Relaxed structures: Fm-3m Au(110) on F-43m InP(110)

2 cells of Au(110) on 1 of InP(110), with [001] along [1-10]; the film is strained by +1.2% and +1.2% in the plane and −1.5% along its normal. The learned potential PET-MAD placed the film on the substrate, for up to three pairs of terminations. DFT then relaxed up to 6 Å on each side of the interface, with the rest of the substrate held and the rest of the film rigid, and the same atoms of each slab alone.

The strained slab of Fm-3m Au(110) alone (Au16), relaxed in r2SCAN+rVV10:
16
Lattice="4.162 0 0 0 5.886 0 0 0 23.04" pbc="T T F"
Au 2.065 0.074 6.613
Au 2.065 3.017 6.616
Au 4.144 1.542 7.827
Au 4.144 4.485 7.817
Au 2.06 0.042 9.407
Au 2.061 2.987 9.408
Au 4.142 1.508 10.78
Au 4.142 4.451 10.779
Au 2.062 0.03 12.257
Au 2.062 2.973 12.257
Au 4.143 1.5 13.635
Au 4.143 4.444 13.635
Au 2.063 0.025 15.224
Au 2.063 2.968 15.224
Au 4.145 1.496 16.427
Au 4.145 4.439 16.427
